Relaxed structures from a DFT study of interstitial Se inside the layer in free-standing monolayer InSe

They can include metastable forms and reference structures, such as a clean host or a free molecule. Learned potentials proposed many of the starting structures, and made any amorphous part.

A slab (In72Se73, charge -1, net moment 1 μB), relaxed in r2SCAN+rVV10:
145
Lattice="24.0428 0 0 -12.0214 20.8217 0 0 0 21" pbc="T T F"
Se 0.017 2.541 7.42
Se 9.829 19.533 7.423
Se -9.876 19.581 7.594
Se 8.013 2.317 7.826
Se 12.031 2.311 7.835
Se 16.049 2.306 7.824
Se -2 5.8 7.813
Se 6.014 5.784 7.819
Se 10.024 5.782 7.831
Se 14.036 5.776 7.833
Se 18.049 5.768 7.824
Se 12.025 9.247 7.831
Se 16.034 9.245 7.834
Se -4.006 9.252 7.835
Se 0.003 9.268 7.82
Se 4.007 9.254 7.826
Se 8.015 9.252 7.835
Se -6.012 12.724 7.827
Se -2.007 12.727 7.831
Se 2.003 12.724 7.832
Se 6.01 12.723 7.826
Se 10.019 12.718 7.819
Se 14.02 12.721 7.826
Se -4.008 16.195 7.822
Se -0.004 16.196 7.832
Se 3.997 16.185 7.819
Se -2.005 19.665 7.827
Se 2.006 19.663 7.835
Se 6.002 19.654 7.818
Se 3.985 2.318 7.876
Se 20.104 2.274 7.937
Se 2.003 5.78 7.881
Se -8.025 16.194 7.857
Se 8.018 16.194 7.884
Se 12.006 16.207 7.874
Se -6.017 19.673 7.856
In 24.002 0.022 8.121
In 8.024 0.009 9.107
In 1.901 3.416 9.089
In -1.873 3.453 9.099
In 6.018 3.482 9.108
In 10.024 3.468 9.105
In 14.047 3.459 9.105
In 18.051 3.459 9.111
In -3.993 6.929 9.104
In 4.02 6.945 9.11
In 8.016 6.936 9.105
In 12.032 6.933 9.106
In 16.048 6.925 9.104
In -0.02 6.96 9.106
In -6.006 10.41 9.106
In -2.001 10.411 9.105
In 2.004 10.41 9.105
In 6.007 10.412 9.105
In 10.022 10.409 9.105
In 14.029 10.404 9.105
In -4.011 13.883 9.105
In -0.001 13.881 9.106
In 4.008 13.881 9.105
In 8.016 13.864 9.11
In 12.014 13.866 9.108
In 16.025 13.866 9.107
In -6.003 17.347 9.108
In 2.005 17.348 9.105
In -10.031 17.39 9.101
In -2.008 17.353 9.105
In 5.984 17.358 9.108
In 10.015 17.463 9.089
In 8.1 20.72 9.1
In -8.055 20.811 9.101
In 0.003 20.816 9.106
In 4.023 20.815 9.105
Se 23.273 0.461 10.5
In 8.023 0.009 11.891
In 1.9 3.415 11.911
In -1.875 3.455 11.901
In 6.017 3.482 11.89
In 10.023 3.468 11.893
In 14.046 3.459 11.894
In 18.05 3.458 11.889
In -3.995 6.93 11.892
In 4.019 6.945 11.889
In 8.016 6.936 11.893
In 12.031 6.933 11.892
In 16.048 6.926 11.894
In -0.019 6.96 11.892
In -6.007 10.41 11.892
In -2.001 10.411 11.893
In 2.003 10.409 11.893
In 6.007 10.412 11.894
In 10.022 10.409 11.893
In 14.029 10.405 11.893
In -4.011 13.883 11.893
In -0.002 13.881 11.892
In 4.007 13.88 11.893
In 8.016 13.864 11.889
In 12.013 13.867 11.891
In 16.025 13.867 11.891
In -6.004 17.347 11.89
In 2.004 17.348 11.894
In -10.032 17.39 11.899
In -2.008 17.352 11.893
In 5.983 17.356 11.893
In 10.014 17.465 11.91
In 8.091 20.718 11.901
In -8.056 20.812 11.899
In 0.002 20.816 11.892
In 4.02 20.816 11.892
In 24 0.023 12.882
Se 3.986 2.319 13.124
Se 20.103 2.274 13.063
Se 2.003 5.78 13.119
Se -8.025 16.194 13.141
Se 8.018 16.194 13.117
Se 12.006 16.207 13.126
Se -6.017 19.672 13.143
Se 8.013 2.317 13.172
Se 12.03 2.311 13.163
Se 16.048 2.306 13.175
Se -2.001 5.802 13.185
Se 6.014 5.784 13.179
Se 10.024 5.782 13.167
Se 14.035 5.777 13.165
Se 18.048 5.769 13.174
Se 12.025 9.247 13.167
Se 16.034 9.246 13.164
Se -4.006 9.252 13.163
Se 0.002 9.268 13.179
Se 4.007 9.254 13.173
Se 8.015 9.252 13.163
Se -6.013 12.724 13.171
Se -2.008 12.727 13.167
Se 2.003 12.724 13.166
Se 6.009 12.723 13.173
Se 10.019 12.718 13.18
Se 14.02 12.721 13.172
Se -4.009 16.194 13.175
Se -0.005 16.195 13.166
Se 3.996 16.184 13.18
Se -2.006 19.665 13.171
Se 2.005 19.664 13.164
Se 5.996 19.653 13.184
Se -9.877 19.582 13.405
Se 0.017 2.541 13.58
Se 9.828 19.533 13.577

A slab (In72Se73, charge -1, net moment 1 μB), relaxed in r2SCAN+rVV10:
145
Lattice="24.0428 0 0 -12.0214 20.8217 0 0 0 21" pbc="T T F"
Se 0.017 2.543 7.421
Se 9.828 19.536 7.422
Se -9.877 19.584 7.594
Se 8.013 2.32 7.827
Se 12.03 2.314 7.837
Se 16.048 2.308 7.824
Se -2.001 5.803 7.814
Se 6.014 5.786 7.82
Se 10.024 5.784 7.833
Se 14.035 5.779 7.835
Se 18.048 5.771 7.825
Se 12.025 9.25 7.833
Se 16.033 9.248 7.836
Se -4.006 9.254 7.837
Se 0.002 9.269 7.821
Se 4.007 9.256 7.827
Se 8.015 9.254 7.837
Se -6.013 12.727 7.829
Se -2.008 12.729 7.834
Se 2.002 12.726 7.834
Se 6.009 12.725 7.828
Se 10.018 12.721 7.82
Se 14.02 12.723 7.828
Se -4.009 16.196 7.824
Se -0.005 16.197 7.834
Se 3.996 16.187 7.821
Se -2.006 19.667 7.829
Se 2.005 19.665 7.836
Se 5.997 19.655 7.816
Se 3.986 2.32 7.877
Se 20.102 2.276 7.937
Se 2.003 5.781 7.883
Se -8.025 16.196 7.859
Se 8.017 16.197 7.883
Se 12.006 16.21 7.876
Se -6.017 19.675 7.859
In 24.001 0.025 8.119
In 8.024 0.011 9.109
In 1.9 3.416 9.09
In -1.876 3.456 9.099
In 6.018 3.484 9.109
In 10.023 3.47 9.106
In 14.047 3.461 9.106
In 18.049 3.461 9.111
In -3.994 6.932 9.107
In 4.02 6.947 9.111
In 8.016 6.938 9.106
In 12.031 6.936 9.108
In 16.048 6.928 9.106
In -0.02 6.962 9.108
In -6.007 10.412 9.108
In -2.001 10.413 9.107
In 2.003 10.411 9.107
In 6.006 10.414 9.107
In 10.022 10.412 9.107
In 14.028 10.407 9.107
In -4.011 13.885 9.107
In -0.002 13.883 9.108
In 4.007 13.883 9.107
In 8.016 13.868 9.111
In 12.013 13.869 9.109
In 16.024 13.868 9.109
In -6.003 17.348 9.111
In 2.004 17.35 9.107
In -10.031 17.393 9.102
In -2.008 17.354 9.107
In 5.983 17.359 9.108
In 10.014 17.468 9.09
In 8.093 20.72 9.099
In -8.056 20.813 9.102
In 0.002 20.819 9.108
In 4.022 20.817 9.107
Se 23.267 0.455 10.5
In 8.024 0.011 11.893
In 1.9 3.417 11.91
In -1.875 3.455 11.901
In 6.018 3.484 11.892
In 10.023 3.47 11.895
In 14.047 3.461 11.895
In 18.049 3.461 11.889
In -3.994 6.932 11.894
In 4.02 6.947 11.89
In 8.016 6.938 11.895
In 12.031 6.936 11.894
In 16.048 6.928 11.895
In -0.02 6.962 11.893
In -6.007 10.412 11.894
In -2.001 10.413 11.895
In 2.003 10.411 11.895
In 6.007 10.414 11.895
In 10.022 10.412 11.895
In 14.028 10.407 11.895
In -4.011 13.885 11.896
In -0.002 13.883 11.895
In 4.007 13.883 11.895
In 8.016 13.867 11.89
In 12.013 13.869 11.892
In 16.024 13.868 11.893
In -6.003 17.348 11.892
In 2.004 17.35 11.895
In -10.031 17.392 11.9
In -2.008 17.354 11.896
In 5.984 17.36 11.893
In 10.014 17.467 11.911
In 8.093 20.72 11.901
In -8.056 20.813 11.9
In 0.002 20.819 11.894
In 4.022 20.817 11.894
In 24.001 0.025 12.881
Se 3.986 2.32 13.124
Se 20.103 2.276 13.062
Se 2.003 5.781 13.117
Se -8.025 16.196 13.144
Se 8.017 16.197 13.118
Se 12.006 16.21 13.125
Se -6.017 19.675 13.143
Se 8.013 2.32 13.174
Se 12.03 2.314 13.165
Se 16.049 2.308 13.176
Se -2.001 5.802 13.186
Se 6.014 5.787 13.181
Se 10.024 5.784 13.169
Se 14.035 5.779 13.167
Se 18.048 5.771 13.175
Se 12.025 9.25 13.169
Se 16.034 9.248 13.166
Se -4.006 9.254 13.165
Se 0.002 9.269 13.18
Se 4.007 9.256 13.174
Se 8.015 9.254 13.165
Se -6.013 12.726 13.174
Se -2.008 12.729 13.169
Se 2.003 12.726 13.168
Se 6.009 12.725 13.174
Se 10.018 12.721 13.182
Se 14.02 12.723 13.174
Se -4.009 16.196 13.178
Se -0.005 16.197 13.169
Se 3.996 16.187 13.181
Se -2.006 19.667 13.173
Se 2.005 19.666 13.165
Se 5.998 19.655 13.185
Se -9.877 19.584 13.407
Se 0.017 2.543 13.579
Se 9.828 19.536 13.578

A slab (In72Se73, charge -2), relaxed in r2SCAN+rVV10:
145
Lattice="24.0428 0 0 -12.0214 20.8217 0 0 0 21" pbc="T T F"
Se 9.723 19.557 7.147
Se -9.716 19.558 7.151
Se 9.998 12.703 7.646
Se 14.043 12.704 7.643
Se -7.977 16.16 7.571
Se 7.976 16.157 7.564
Se 12.018 16.177 7.641
Se 7.986 2.317 7.711
Se 12.018 2.313 7.71
Se 16.052 2.318 7.704
Se -0.001 2.361 7.721
Se 5.99 5.76 7.73
Se 10.008 5.775 7.704
Se 14.029 5.776 7.701
Se 18.048 5.764 7.719
Se -3.983 9.215 7.715
Se 3.986 9.214 7.723
Se 8.001 9.228 7.691
Se 12.019 9.243 7.68
Se 16.039 9.231 7.686
Se -5.997 12.7 7.685
Se -1.993 12.694 7.705
Se 1.997 12.693 7.705
Se 6.001 12.7 7.691
Se -3.992 16.184 7.679
Se 0.001 16.185 7.692
Se 3.994 16.184 7.677
Se -6.01 19.667 7.736
Se -2.002 19.667 7.687
Se 2.004 19.668 7.685
Se 6.01 19.666 7.725
Se 0 9.199 7.759
Se 3.919 2.337 7.865
Se 20.12 2.345 7.852
Se -1.973 5.678 7.901
Se 1.974 5.689 7.881
In 12.024 20.591 7.932
In 10.008 10.415 8.944
In 14.032 10.416 8.941
In -8.016 13.921 8.917
In 8.018 13.924 8.921
In 12.021 13.881 8.895
In -6.053 17.307 8.934
In 6.056 17.308 8.928
In -10.031 17.46 8.889
In 10.021 17.459 8.888
In -8.142 20.736 8.949
In 8.139 20.742 8.931
In 5.99 3.455 9.035
In 9.999 3.46 8.979
In 14.039 3.46 8.975
In 18.048 3.459 9.023
In 3.995 6.91 9.036
In 7.996 6.925 8.983
In 12.019 6.938 8.964
In 16.042 6.927 8.977
In 20.04 6.913 9.029
In -5.997 10.394 8.959
In -1.998 10.387 9.004
In 1.998 10.388 9.006
In 5.998 10.394 8.967
In -4.005 13.875 8.955
In 0.002 13.872 8.971
In 4.007 13.875 8.957
In -2.008 17.349 8.959
In 2.011 17.35 8.957
In -4.009 20.816 8.982
In 0.001 20.809 8.97
In 4.013 20.818 8.977
In 0.005 6.918 9.122
In -1.921 3.361 9.281
In 1.918 3.377 9.278
Se 12.024 19.23 10.047
In 12.018 6.946 11.747
In -6.016 10.426 11.74
In 6.016 10.427 11.747
In 10.015 10.433 11.727
In 14.023 10.434 11.724
In -8.019 13.929 11.709
In -4.01 13.892 11.74
In 4.017 13.897 11.741
In 8.028 13.944 11.715
In 12.021 13.915 11.67
In -6.038 17.323 11.726
In 6.051 17.33 11.72
In -9.911 17.436 11.707
In -2.004 17.359 11.742
In 2.014 17.361 11.741
In 9.929 17.475 11.708
In 8.194 20.768 11.748
In 8.008 0 11.757
In 16.052 0.003 11.752
In 5.972 3.462 11.812
In 9.999 3.463 11.765
In 14.037 3.464 11.76
In 18.056 3.472 11.8
In 8.003 6.936 11.769
In 16.032 6.94 11.762
In -4.025 6.975 11.804
In 4.008 6.96 11.814
In -2.005 10.42 11.791
In 2.008 10.421 11.792
In 0.004 13.891 11.756
In -8.174 20.748 11.768
In 0.006 20.814 11.755
In 0.127 0.448 11.89
In 0.007 6.958 11.903
In -1.838 3.432 12.101
In 1.797 3.386 12.091
Se 12.021 16.249 12.836
Se 6.056 19.667 12.941
Se 12.02 2.312 13.023
Se 16.025 2.311 13.049
Se 10.023 5.786 13.03
Se 14.016 5.786 13.026
Se 8.024 9.265 13.018
Se 12.021 9.268 13.002
Se 16.017 9.267 13.011
Se -6.024 12.738 12.993
Se 6.032 12.746 12.995
Se 10.027 12.748 12.976
Se 14.018 12.748 12.973
Se -2.006 12.751 13.033
Se 2.014 12.753 13.035
Se -3.999 16.202 13.009
Se 0.006 16.21 13.017
Se 4.013 16.209 13.007
Se -6.026 19.657 12.953
Se -1.997 19.665 13.03
Se 2.015 19.668 13.027
Se 4.004 2.254 13.058
Se 8.013 2.307 13.055
Se 20.017 2.265 13.051
Se 6.024 5.789 13.077
Se 18.011 5.796 13.071
Se -2.065 5.895 13.137
Se 2.054 5.869 13.144
Se -4.034 9.304 13.061
Se 0.001 9.321 13.104
Se 4.032 9.298 13.061
Se -7.969 16.159 13.078
Se 7.988 16.182 13.078
Se -9.959 19.587 13.223
Se 10.041 19.67 13.167
Se -0.033 2.835 13.853

A slab (In72Se73, charge -2), relaxed in r2SCAN+rVV10:
145
Lattice="24.0428 0 0 -12.0214 20.8217 0 0 0 21" pbc="T T F"
Se -9.73 19.56 7.155
Se 9.712 19.565 7.162
Se 10.002 12.714 7.644
Se -7.983 16.163 7.571
Se 7.981 16.17 7.582
Se 7.995 2.321 7.697
Se 12.027 2.317 7.706
Se 16.057 2.319 7.713
Se 0.003 2.37 7.712
Se 5.999 5.771 7.706
Se 10.018 5.781 7.694
Se 14.037 5.779 7.702
Se 18.053 5.76 7.732
Se -3.992 9.219 7.722
Se 3.983 9.222 7.702
Se 8.007 9.239 7.679
Se 12.026 9.249 7.678
Se 16.041 9.233 7.693
Se -6.007 12.705 7.695
Se -2.002 12.697 7.702
Se 1.99 12.698 7.7
Se 5.996 12.707 7.679
Se 14.042 12.711 7.652
Se -3.999 16.187 7.676
Se -0.005 16.188 7.689
Se 3.991 16.189 7.679
Se 12.027 16.194 7.661
Se -6.013 19.669 7.723
Se -2.008 19.671 7.683
Se 1.998 19.669 7.685
Se 6.007 19.671 7.744
Se 3.929 2.35 7.837
Se -0.002 9.204 7.75
Se 20.118 2.332 7.862
Se -1.978 5.707 7.855
Se 1.974 5.682 7.896
In 12.015 20.605 7.929
In 5.997 10.398 8.95
In 10.013 10.423 8.938
In 14.035 10.42 8.946
In -8.021 13.93 8.929
In 8.014 13.923 8.916
In 12.021 13.889 8.903
In -6.058 17.312 8.93
In 6.049 17.31 8.94
In -10.013 17.471 8.902
In 10.031 17.474 8.901
In -8.137 20.752 8.928
In 8.006 0.001 8.974
In 5.999 3.466 9.012
In 10.006 3.465 8.969
In 14.044 3.463 8.978
In 18.054 3.455 9.038
In 4.007 6.92 9.015
In 8.003 6.933 8.967
In 12.026 6.943 8.961
In 16.048 6.928 8.984
In 20.048 6.914 9.035
In -6 10.399 8.97
In -2 10.39 9.001
In 1.996 10.39 8.996
In -4.01 13.879 8.957
In -0.006 13.874 8.967
In 4.002 13.877 8.951
In -2.015 17.352 8.956
In 2.004 17.351 8.957
In 8.137 20.741 8.964
In -0.005 20.813 8.967
In 4.003 20.819 8.984
In -0.009 6.922 9.113
In -1.925 3.4 9.255
In 1.929 3.365 9.268
Se 12.011 19.269 10.06
In 12.028 6.95 11.743
In 6.014 10.428 11.731
In 10.021 10.439 11.721
In 14.029 10.437 11.73
In -4.021 13.9 11.741
In 4.003 13.89 11.736
In 8.011 13.922 11.707
In 12.022 13.921 11.677
In -8.035 13.953 11.722
In -6.059 17.336 11.722
In 6.026 17.32 11.731
In -2.022 17.363 11.739
In 1.995 17.359 11.741
In 9.896 17.419 11.713
In -9.943 17.503 11.719
In -8.204 20.784 11.745
In 7.982 0.009 11.75
In 16.021 0.001 11.758
In 5.998 3.48 11.788
In 10.01 3.469 11.754
In 14.046 3.466 11.764
In 18.079 3.457 11.816
In -3.994 6.945 11.815
In 8.015 6.946 11.752
In 16.044 6.937 11.769
In 4.032 6.985 11.789
In -6.015 10.427 11.751
In -2.01 10.42 11.788
In 2.001 10.416 11.783
In -0.011 13.891 11.752
In 8.152 20.739 11.784
In -0.015 20.817 11.752
In 23.773 0.432 11.921
In -0.018 6.948 11.895
In -1.768 3.316 12.062
In 1.865 3.45 12.092
Se 12.02 16.256 12.843
Se -6.07 19.675 12.938
Se 4.043 2.277 13.047
Se 8.022 2.317 13.043
Se 12.023 2.315 13.02
Se 10.028 5.791 13.02
Se 14.021 5.789 13.028
Se 8.026 9.272 13.004
Se 12.022 9.271 13
Se 16.019 9.266 13.02
Se -6.036 12.75 12.996
Se 1.999 12.748 13.027
Se 6.017 12.734 12.991
Se -2.019 12.752 13.031
Se 10.022 12.751 12.974
Se 14.014 12.75 12.982
Se -4.021 16.213 13.006
Se -0.015 16.209 13.015
Se 3.987 16.197 13.009
Se -2.025 19.671 13.024
Se 1.983 19.665 13.03
Se 6.002 19.651 12.963
Se 20.045 2.249 13.064
Se 16.03 2.308 13.055
Se -2.045 5.83 13.127
Se 6.035 5.803 13.059
Se 18.023 5.788 13.074
Se 2.072 5.905 13.12
Se -4.03 9.291 13.057
Se -0.004 9.314 13.094
Se 4.034 9.307 13.053
Se 7.955 16.147 13.08
Se -8.001 16.198 13.079
Se -10.082 19.719 13.149
Se 9.902 19.54 13.264
Se 0.077 2.835 13.845

A slab (In72Se73, charge -2), relaxed in r2SCAN+rVV10:
145
Lattice="24.0428 0 0 -12.0214 20.8217 0 0 0 21" pbc="T T F"
Se -2.004 5.892 7.636
Se -9.931 19.617 7.646
Se 5.921 19.614 7.643
Se 0.052 2.346 7.718
Se 19.984 2.346 7.718
Se 10.019 19.605 7.722
Se 8.019 2.315 7.826
Se 12.016 2.315 7.826
Se 6.006 5.781 7.833
Se 10.018 5.785 7.836
Se 14.03 5.781 7.833
Se -4.014 9.26 7.849
Se 0.007 9.26 7.849
Se 4.012 9.258 7.825
Se 8.015 9.254 7.836
Se 12.021 9.254 7.836
Se 16.024 9.259 7.825
Se -6.01 12.726 7.83
Se -2.004 12.73 7.829
Se 2.004 12.726 7.83
Se 6.01 12.72 7.826
Se 10.019 12.731 7.834
Se 14.026 12.72 7.826
Se -4.003 16.193 7.83
Se -0.004 16.193 7.829
Se -2.004 19.664 7.83
Se 4.014 2.299 7.857
Se 16.021 2.299 7.855
Se 1.995 5.797 7.856
Se 18.04 5.797 7.854
Se -8.014 16.19 7.853
Se 4.007 16.188 7.851
Se 8 16.197 7.857
Se 12.038 16.198 7.858
Se -6.005 19.669 7.853
Se 1.997 19.668 7.851
In -2.003 3.542 9.049
In 8.015 0.003 9.109
In 12.021 0.003 9.108
In 1.954 3.442 9.1
In 18.08 3.443 9.099
In 6.004 3.458 9.109
In 10.018 3.465 9.106
In 14.032 3.459 9.107
In -3.938 6.903 9.094
In -0.07 6.903 9.094
In 3.993 6.941 9.108
In 8.005 6.936 9.106
In 12.03 6.936 9.106
In 16.043 6.942 9.107
In -2.003 10.411 9.106
In 2.007 10.41 9.107
In 6.006 10.414 9.106
In 10.018 10.422 9.106
In 14.03 10.415 9.106
In 18.029 10.411 9.107
In -4.008 13.881 9.105
In 0.001 13.881 9.105
In 4.01 13.88 9.108
In 8.008 13.894 9.108
In 12.029 13.894 9.109
In 16.026 13.881 9.108
In -10.017 17.434 9.1
In -6.01 17.352 9.109
In -2.003 17.353 9.106
In 2.003 17.351 9.108
In 6.01 17.432 9.097
In 10.018 17.408 9.103
In -11.966 20.794 9.059
In -8.083 20.782 9.099
In 4.075 20.781 9.097
In 7.957 20.791 9.051
Se 22.042 1.157 10.471
In 8.016 0.003 11.889
In 12.021 0.003 11.888
In 1.952 3.439 11.884
In 18.083 3.441 11.883
In -2 3.55 11.91
In 6.003 3.458 11.888
In 10.018 3.465 11.891
In 14.033 3.458 11.887
In -3.936 6.901 11.898
In -0.07 6.901 11.898
In 3.992 6.94 11.887
In 8.005 6.936 11.89
In 12.031 6.936 11.89
In 16.044 6.94 11.886
In -2.003 10.41 11.888
In 2.007 10.409 11.887
In 6.006 10.414 11.89
In 10.018 10.421 11.89
In 14.03 10.414 11.89
In 18.03 10.409 11.887
In -4.007 13.88 11.891
In 0.001 13.88 11.891
In 4.01 13.879 11.888
In 8.008 13.894 11.888
In 12.029 13.894 11.889
In 16.027 13.878 11.889
In -10.014 17.432 11.904
In -6.01 17.351 11.891
In -2.003 17.352 11.892
In 2.004 17.35 11.89
In 6.008 17.431 11.902
In 10.019 17.411 11.887
In -11.942 20.776 11.921
In -8.081 20.779 11.904
In 4.075 20.779 11.901
In 7.942 20.776 11.911
Se 4.009 2.301 13.137
Se 16.027 2.301 13.136
Se 1.993 5.791 13.135
Se 18.043 5.792 13.135
Se -4.013 9.257 13.144
Se 0.007 9.257 13.144
Se -8.012 16.185 13.148
Se 4.006 16.186 13.147
Se 8.002 16.199 13.137
Se 12.035 16.199 13.139
Se -6.001 19.668 13.148
Se 1.996 19.668 13.146
Se 0.041 2.336 13.248
Se 8.019 2.316 13.17
Se 12.018 2.316 13.17
Se 19.997 2.335 13.24
Se 6.005 5.781 13.162
Se 10.018 5.785 13.16
Se 14.031 5.781 13.161
Se 4.011 9.257 13.17
Se 8.015 9.254 13.16
Se 12.021 9.254 13.16
Se 16.026 9.256 13.169
Se -6.009 12.723 13.166
Se -2.003 12.728 13.167
Se 2.004 12.724 13.166
Se 6.011 12.72 13.17
Se 10.018 12.73 13.163
Se 14.027 12.719 13.17
Se -4.002 16.192 13.168
Se -0.004 16.191 13.168
Se 10.018 19.62 13.248
Se -2.002 19.664 13.167
Se -2.003 5.885 13.352
Se -9.921 19.61 13.364
Se 5.92 19.613 13.358

A slab (In72Se73, charge -2, net moment 2 μB), relaxed in r2SCAN+rVV10:
145
Lattice="24.0428 0 0 -12.0214 20.8217 0 0 0 21" pbc="T T F"
Se -9.748 19.558 7.307
Se 9.743 19.557 7.309
Se -0.003 2.403 7.744
Se 8.001 2.317 7.835
Se 12.018 2.314 7.845
Se 16.036 2.317 7.834
Se 10.012 5.783 7.841
Se 14.024 5.783 7.84
Se -3.998 9.23 7.85
Se 3.991 9.23 7.849
Se 8.006 9.244 7.835
Se 16.03 9.245 7.835
Se 12.018 9.255 7.83
Se -6.01 12.714 7.838
Se -2.002 12.703 7.844
Se 1.995 12.703 7.843
Se 6.003 12.712 7.836
Se 10.005 12.722 7.804
Se 14.032 12.723 7.805
Se -7.997 16.176 7.759
Se -3.998 16.186 7.822
Se -0.004 16.188 7.834
Se 3.991 16.186 7.821
Se 7.988 16.174 7.756
Se -2.006 19.665 7.826
Se 1.999 19.665 7.825
Se 3.962 2.318 7.935
Se 20.076 2.318 7.937
Se 6 5.771 7.851
Se 18.037 5.771 7.852
Se -0.004 9.22 7.871
Se 12.02 16.221 7.853
Se -6.013 19.665 7.88
Se 6.007 19.666 7.878
Se -1.993 5.719 7.957
Se 1.986 5.719 7.958
In 12.019 20.649 8.039
In 8.017 0.002 9.116
In 16.019 0.002 9.114
In 6.009 3.462 9.143
In 10.006 3.467 9.114
In 14.031 3.467 9.114
In 18.028 3.462 9.144
In 4.007 6.925 9.147
In 8.004 6.936 9.118
In 12.018 6.946 9.109
In 16.032 6.936 9.118
In 20.03 6.925 9.147
In -6.007 10.404 9.108
In -2.005 10.396 9.132
In 1.998 10.396 9.132
In 6 10.403 9.108
In 10.01 10.425 9.096
In 14.026 10.425 9.097
In -8.023 13.918 9.084
In -4.009 13.879 9.105
In -0.004 13.875 9.112
In 4.002 13.878 9.103
In 8.015 13.915 9.082
In 12.018 13.889 9.069
In -6.039 17.311 9.089
In 6.031 17.312 9.088
In -2.011 17.35 9.103
In 2.004 17.351 9.102
In -10.013 17.487 9.057
In 10.003 17.48 9.051
In -8.138 20.744 9.072
In 8.132 20.743 9.072
In -0.003 20.812 9.109
In -0.004 6.929 9.196
In -1.953 3.394 9.266
In 1.949 3.393 9.265
Se 12.027 19.462 10.264
In 12.018 13.906 11.847
In 8.009 0.007 11.894
In 16.026 0.007 11.892
In 6 3.467 11.925
In 10.006 3.468 11.904
In 14.03 3.468 11.903
In 18.038 3.466 11.926
In 8.008 6.942 11.907
In 16.027 6.942 11.907
In 4.021 6.961 11.929
In 12.018 6.95 11.895
In 20.016 6.96 11.929
In -6.018 10.421 11.894
In -2.009 10.417 11.922
In 2.003 10.417 11.922
In 6.011 10.421 11.894
In 10.015 10.435 11.884
In 14.021 10.435 11.885
In -8.024 13.921 11.877
In -4.013 13.891 11.893
In -0.003 13.887 11.9
In 4.007 13.891 11.891
In 8.017 13.919 11.874
In -6.03 17.323 11.88
In 6.024 17.324 11.878
In -9.932 17.445 11.87
In -2.01 17.357 11.89
In 2.004 17.357 11.889
In 9.931 17.445 11.863
In -8.161 20.759 11.895
In -0.004 20.816 11.897
In 8.152 20.758 11.895
In -0.004 6.962 11.979
In -1.91 3.448 12.073
In 1.908 3.449 12.072
In -0.013 0.185 12.41
Se 12.018 16.259 13.009
Se 10.021 12.749 13.147
Se 14.015 12.748 13.148
Se -6.039 19.668 13.094
Se 6.03 19.669 13.094
Se 4.006 2.273 13.164
Se 8.013 2.312 13.193
Se 12.018 2.313 13.168
Se 16.023 2.311 13.192
Se 20.033 2.272 13.164
Se -2.039 5.839 13.229
Se 2.033 5.839 13.227
Se 6.018 5.785 13.202
Se 10.02 5.787 13.174
Se 14.016 5.787 13.174
Se 18.018 5.784 13.202
Se -4.025 9.279 13.196
Se -0.003 9.292 13.222
Se 4.018 9.28 13.196
Se 8.019 9.265 13.167
Se 12.018 9.269 13.159
Se 16.017 9.264 13.167
Se -6.024 12.735 13.153
Se -2.01 12.739 13.179
Se 2.004 12.74 13.178
Se 6.018 12.735 13.152
Se -7.985 16.177 13.22
Se -4.004 16.201 13.168
Se -0.003 16.204 13.166
Se 3.999 16.201 13.166
Se 7.982 16.178 13.213
Se -2.009 19.666 13.174
Se 2.002 19.666 13.174
Se -9.927 19.602 13.439
Se 9.91 19.592 13.442
Se 0 2.644 13.693
